Relaxed structures: Fd-3m Si(110) on R3c BiAlO3(11-20)

2 cells of Si(110) on 1 of BiAlO3(11-20), with [001] along [1-10-1]; the film is strained by −0.5% and −1.5% in the plane and +0.7% along its normal. The learned potential PET-MAD placed the film on the substrate, for up to three pairs of terminations. DFT then relaxed up to 6 Å on each side of the interface, with the rest of the substrate held and the rest of the film rigid, and the same atoms of each slab alone.

The interface (Al14Bi14H4O42Si48), relaxed in r2SCAN+rVV10:
122
Lattice="5.3878 0 0 0.0728 7.5934 0 0 0 56" pbc="T T F"
O 2.088 2.393 6.754
O 1.519 5.845 6.935
Bi 0.89 3.89 7.543
O 3.318 0.109 7.609
Bi 0.171 0.002 7.992
Al 3.016 1.836 8.139
Al 2.897 6.042 8.189
O 2.832 4.226 8.455
O 4.528 1.928 9.133
O 4.516 6.167 9.257
O 1.822 1.906 9.507
O 1.698 6.447 9.463
O 0.555 4.067 10.451
Al 0.255 2.152 10.624
Al 0.34 5.932 10.707
Bi 2.764 3.925 10.756
Bi 2.682 0.223 10.892
O 0.401 0.295 11.059
O 1.914 5.855 11.947
O 4.4 2.397 11.999
O 1.726 2.326 12.099
O 4.619 5.865 12.226
O 3.153 0.262 13.2
Bi 0.063 0.044 13.414
Al 3.023 2.116 13.414
Bi 0.099 3.841 13.414
Al 3.06 5.913 13.414
O 3.189 4.058 13.628
O 4.582 2.068 14.603
O 1.712 6.168 14.688
O 4.406 6.168 14.817
O 1.888 2.068 14.901
O 0.495 4.058 15.876
Bi 2.757 0.044 16.09
Al 0.329 2.116 16.09
Bi 2.793 3.841 16.09
Al 0.366 5.913 16.09
O 0.459 0.262 16.304
O 1.925 5.865 17.279
O 4.37 2.372 17.363
O 1.676 2.372 17.492
O 4.619 5.865 17.577
O 3.153 0.262 18.552
Bi 0.063 0.044 18.766
Al 3.023 2.116 18.766
Bi 0.099 3.841 18.766
Al 3.06 5.913 18.766
O 3.189 4.058 18.98
O 1.662 6.127 19.957
O 1.748 2.109 20.093
O 4.467 2.117 20.095
O 4.381 6.12 20.218
Bi 2.712 0.19 21.344
Bi 2.76 3.941 21.336
O 0.5 4.063 21.32
O 0.459 0.255 21.525
Al 0.362 2.114 21.48
Al 0.379 5.958 21.475
O 1.944 2.192 22.549
O 2.031 5.916 22.462
O 4.79 2.154 23.196
O 4.86 5.916 23.224
O 3.286 0.234 23.847
Al 3.062 2.143 23.897
O 3.338 4.042 23.938
Al 3.102 5.915 23.87
Bi 0.201 0.223 24.326
Bi 0.238 4.013 24.376
O 2.012 2.128 25.381
O 2.042 5.958 25.356
Si 4.24 0.22 26.798
Si 2.873 2.125 26.816
Si 4.268 4.021 26.816
Si 2.902 5.934 26.795
Si 0.157 0.234 28.738
Si 1.53 2.125 28.737
Si 0.194 4.034 28.747
Si 1.57 5.923 28.729
Si 4.213 0.226 30.668
Si 2.873 2.132 30.664
Si 4.248 4.024 30.672
Si 2.909 5.93 30.662
Si 0.16 0.234 32.598
Si 1.537 2.126 32.598
Si 0.197 4.031 32.598
Si 1.574 5.923 32.598
Si 4.213 0.228 34.531
Si 2.872 2.133 34.531
Si 4.25 4.024 34.531
Si 2.909 5.929 34.531
Si 0.16 0.234 36.464
Si 1.537 2.126 36.463
Si 0.197 4.031 36.464
Si 1.574 5.923 36.463
Si 4.213 0.228 38.396
Si 2.872 2.133 38.396
Si 4.25 4.024 38.396
Si 2.909 5.929 38.396
Si 0.16 0.234 40.329
Si 1.537 2.126 40.329
Si 0.197 4.031 40.329
Si 1.574 5.923 40.329
Si 4.213 0.228 42.261
Si 2.872 2.133 42.262
Si 4.25 4.024 42.261
Si 2.909 5.929 42.262
Si 0.162 0.239 44.186
Si 1.535 2.13 44.186
Si 0.198 4.036 44.186
Si 1.571 5.927 44.186
Si 4.213 0.234 46.111
Si 2.871 2.139 46.111
Si 4.249 4.031 46.111
Si 2.908 5.936 46.111
Si 0.167 0.247 48.028
Si 1.528 2.136 48.028
Si 0.203 4.043 48.028
Si 1.564 5.933 48.028
H 4.67 0.261 49.232
H 2.412 2.124 49.232
H 4.706 4.057 49.232
H 2.449 5.921 49.232

The strained slab of Fd-3m Si(110) alone (H4Si48), relaxed in r2SCAN+rVV10:
52
Lattice="5.3878 0 0 0.0728 7.5934 0 0 0 35.84" pbc="T T F"
Si 2.667 2.163 6.578
Si 2.703 5.959 6.578
Si 3.792 0.259 7.295
Si 3.828 4.056 7.295
Si 1.56 2.122 8.694
Si 1.596 5.919 8.694
Si 0.184 0.235 8.764
Si 0.22 4.032 8.764
Si 4.205 0.227 10.7
Si 2.854 2.133 10.668
Si 4.241 4.024 10.7
Si 2.89 5.93 10.668
Si 0.165 0.232 12.624
Si 1.542 2.123 12.624
Si 0.201 4.028 12.624
Si 1.578 5.92 12.624
Si 4.218 0.225 14.557
Si 2.877 2.13 14.557
Si 4.254 4.022 14.557
Si 2.913 5.927 14.557
Si 0.165 0.232 16.49
Si 1.542 2.123 16.489
Si 0.201 4.028 16.49
Si 1.578 5.92 16.489
Si 4.218 0.225 18.422
Si 2.877 2.13 18.422
Si 4.254 4.022 18.422
Si 2.913 5.927 18.422
Si 0.165 0.232 20.355
Si 1.542 2.123 20.355
Si 0.201 4.028 20.355
Si 1.578 5.92 20.355
Si 4.218 0.225 22.288
Si 2.877 2.13 22.288
Si 4.254 4.022 22.288
Si 2.913 5.927 22.288
Si 0.166 0.237 24.212
Si 1.54 2.128 24.212
Si 0.202 4.033 24.212
Si 1.576 5.924 24.212
Si 4.217 0.231 26.137
Si 2.876 2.137 26.137
Si 4.253 4.028 26.137
Si 2.912 5.933 26.137
Si 0.171 0.244 28.054
Si 1.532 2.133 28.054
Si 0.208 4.041 28.054
Si 1.568 5.93 28.054
H 4.674 0.258 29.258
H 2.417 2.122 29.258
H 4.711 4.055 29.258
H 2.453 5.918 29.258

The interface (Al14Bi14H4O42Si48), relaxed in r2SCAN+rVV10:
122
Lattice="5.3878 0 0 0.0728 7.5934 0 0 0 56" pbc="T T F"
O 4.176 2.322 6.763
O 4.414 5.783 6.927
Bi 5.238 3.905 7.66
Bi 5.234 0.099 7.838
O 3.051 0.223 7.826
Al 3.12 2.039 8.226
Al 3.126 5.962 8.265
O 3.176 4.07 8.371
O 4.565 1.868 9.304
O 1.669 6.189 9.283
O 1.837 2.037 9.48
O 4.433 6.305 9.49
O 0.485 4.061 10.492
Al 0.309 2.127 10.701
Al 0.368 5.93 10.706
Bi 2.72 0.138 10.794
Bi 2.724 3.9 10.79
O 0.496 0.266 11.038
O 1.932 5.84 11.913
O 4.388 2.368 12.024
O 1.702 2.361 12.11
O 4.619 5.865 12.22
O 3.153 0.262 13.194
Bi 0.063 0.044 13.409
Al 3.023 2.116 13.409
Bi 0.099 3.841 13.409
Al 3.06 5.913 13.409
O 3.189 4.058 13.622
O 4.582 2.068 14.597
O 1.712 6.168 14.682
O 4.406 6.168 14.811
O 1.888 2.068 14.896
O 0.495 4.058 15.87
Bi 2.757 0.044 16.084
Al 0.329 2.116 16.084
Bi 2.793 3.841 16.084
Al 0.366 5.913 16.084
O 0.459 0.262 16.298
O 1.925 5.865 17.273
O 4.37 2.372 17.357
O 1.676 2.372 17.487
O 4.619 5.865 17.571
O 3.153 0.262 18.546
Bi 0.063 0.044 18.76
Al 3.023 2.116 18.76
Bi 0.099 3.841 18.76
Al 3.06 5.913 18.76
O 3.189 4.058 18.974
O 4.599 2.059 19.886
O 4.506 6.132 20.027
O 1.821 5.997 20.218
O 1.873 2.137 20.304
Bi 2.76 4.01 21.308
Bi 2.799 0.187 21.413
O 0.429 4.039 21.37
O 0.481 0.248 21.539
Al 0.192 2.111 21.503
Al 0.208 5.951 21.517
O 3.987 2.147 22.432
O 4.046 5.94 22.499
O 1.16 2.173 23.272
O 1.213 5.906 23.26
O 2.627 0.239 23.803
Al 2.945 2.159 23.856
O 2.687 4.025 23.913
Al 2.978 5.89 23.881
Bi 0.338 0.249 24.324
Bi 0.371 4.047 24.385
O 3.965 2.096 25.357
O 3.997 5.949 25.376
Si 1.695 0.246 26.793
Si 3.106 2.123 26.798
Si 1.75 4.04 26.813
Si 3.137 5.941 26.814
Si 0.398 0.232 28.736
Si 4.448 2.137 28.726
Si 0.437 4.026 28.743
Si 4.487 5.934 28.732
Si 1.733 0.239 30.664
Si 3.109 2.129 30.657
Si 1.77 4.034 30.669
Si 3.145 5.926 30.66
Si 0.398 0.23 32.593
Si 4.445 2.135 32.594
Si 0.434 4.026 32.593
Si 4.481 5.931 32.594
Si 1.733 0.236 34.527
Si 3.11 2.128 34.526
Si 1.769 4.033 34.527
Si 3.147 5.925 34.526
Si 0.398 0.23 36.459
Si 4.445 2.135 36.459
Si 0.434 4.026 36.459
Si 4.481 5.931 36.459
Si 1.733 0.236 38.392
Si 3.11 2.128 38.392
Si 1.769 4.033 38.392
Si 3.147 5.925 38.392
Si 0.398 0.23 40.324
Si 4.445 2.135 40.325
Si 0.434 4.026 40.324
Si 4.481 5.931 40.325
Si 1.733 0.236 42.257
Si 3.11 2.128 42.257
Si 1.769 4.033 42.257
Si 3.147 5.925 42.257
Si 0.396 0.234 44.181
Si 4.446 2.139 44.181
Si 0.432 4.031 44.181
Si 4.483 5.936 44.181
Si 1.732 0.243 46.107
Si 3.11 2.134 46.107
Si 1.768 4.04 46.107
Si 3.146 5.931 46.107
Si 0.388 0.239 48.023
Si 4.452 2.147 48.023
Si 0.425 4.036 48.023
Si 4.488 5.944 48.023
H 1.273 0.228 49.227
H 3.567 2.161 49.228
H 1.309 4.025 49.227
H 3.603 5.958 49.228

The interface (Al14Bi14H4O42Si48), relaxed in r2SCAN+rVV10:
122
Lattice="5.3878 0 0 0.0728 7.5934 0 0 0 56" pbc="T T F"
O 4.513 5.861 6.737
O 1.227 2.212 6.893
Bi 5.332 0.047 7.639
O 3.182 0.384 7.609
Al 2.711 2.104 7.931
Bi 0.197 3.829 7.857
O 3.005 3.985 7.952
Al 3.206 5.832 7.978
O 4.566 2.132 8.972
O 1.723 6.189 9.018
O 4.385 6.183 9.336
O 1.884 2.035 9.518
O 0.515 4.073 10.285
Bi 2.764 0.033 10.531
Al 0.294 2.102 10.522
Al 0.363 5.932 10.534
Bi 2.787 3.825 10.602
O 0.445 0.254 10.781
O 1.926 5.852 11.712
O 4.35 2.374 11.801
O 1.647 2.416 11.999
O 4.619 5.865 12.038
O 3.153 0.262 13.012
Bi 0.063 0.044 13.226
Al 3.023 2.116 13.226
Bi 0.099 3.841 13.226
Al 3.06 5.913 13.226
O 3.189 4.058 13.44
O 4.582 2.068 14.415
O 1.712 6.168 14.499
O 4.406 6.168 14.629
O 1.888 2.068 14.713
O 0.495 4.058 15.688
Bi 2.757 0.044 15.902
Al 0.329 2.116 15.902
Bi 2.793 3.841 15.902
Al 0.366 5.913 15.902
O 0.459 0.262 16.116
O 1.925 5.865 17.091
O 4.37 2.372 17.175
O 1.676 2.372 17.305
O 4.619 5.865 17.389
O 3.153 0.262 18.364
Bi 0.063 0.044 18.578
Al 3.023 2.116 18.578
Bi 0.099 3.841 18.578
Al 3.06 5.913 18.578
O 3.189 4.058 18.792
O 4.575 2.074 19.794
O 1.704 6.197 19.827
O 1.863 2.03 20.026
O 4.412 6.152 19.998
O 0.544 4.044 21.055
Bi 2.743 0.134 21.165
Al 0.368 2.159 21.255
Bi 2.757 3.896 21.34
Al 0.345 5.884 21.29
O 0.477 0.249 21.457
O 1.917 5.895 22.356
O 4.564 2.112 22.619
O 1.846 2.203 22.584
O 4.639 5.976 22.828
Bi 0.031 0.266 23.668
O 3.191 0.226 23.847
Al 3.221 2.246 23.777
Al 3.006 5.882 23.762
O 3.093 4.064 23.94
Bi 0.383 4.078 25.072
O 1.796 6.174 25.234
O 4.333 1.963 25.319
Si 2.547 6.767 26.634
Si 3.538 1.374 26.695
Si 2.2 3.256 26.992
Si 3.915 4.905 26.975
Si 4.988 1.209 28.644
Si 1.122 6.925 28.623
Si 0.977 3.103 28.927
Si 5.12 5.05 28.923
Si 3.744 1.187 30.675
Si 2.363 6.958 30.664
Si 2.403 3.093 30.756
Si 3.703 5.054 30.759
Si 5.043 1.228 32.648
Si 1.032 3.12 32.648
Si 5.079 5.025 32.648
Si 1.069 6.917 32.648
Si 3.708 1.222 34.581
Si 2.367 3.127 34.581
Si 3.745 5.018 34.581
Si 2.404 6.923 34.581
Si 5.043 1.228 36.514
Si 1.032 3.12 36.513
Si 5.079 5.025 36.514
Si 1.069 6.917 36.513
Si 3.708 1.222 38.446
Si 2.367 3.127 38.446
Si 3.745 5.018 38.446
Si 2.404 6.923 38.446
Si 5.043 1.228 40.379
Si 1.032 3.12 40.379
Si 5.079 5.025 40.379
Si 1.069 6.917 40.379
Si 3.708 1.222 42.312
Si 2.367 3.127 42.312
Si 3.745 5.018 42.312
Si 2.404 6.923 42.312
Si 5.044 1.233 44.236
Si 1.03 3.124 44.236
Si 5.081 5.03 44.236
Si 1.066 6.921 44.236
Si 3.708 1.228 46.161
Si 2.366 3.133 46.161
Si 3.744 5.025 46.161
Si 2.403 6.93 46.161
Si 5.05 1.241 48.078
Si 1.022 3.13 48.078
Si 5.086 5.038 48.078
Si 1.059 6.926 48.078
H 4.165 1.255 49.282
H 1.907 3.118 49.282
H 4.201 5.051 49.282
H 1.943 6.915 49.282
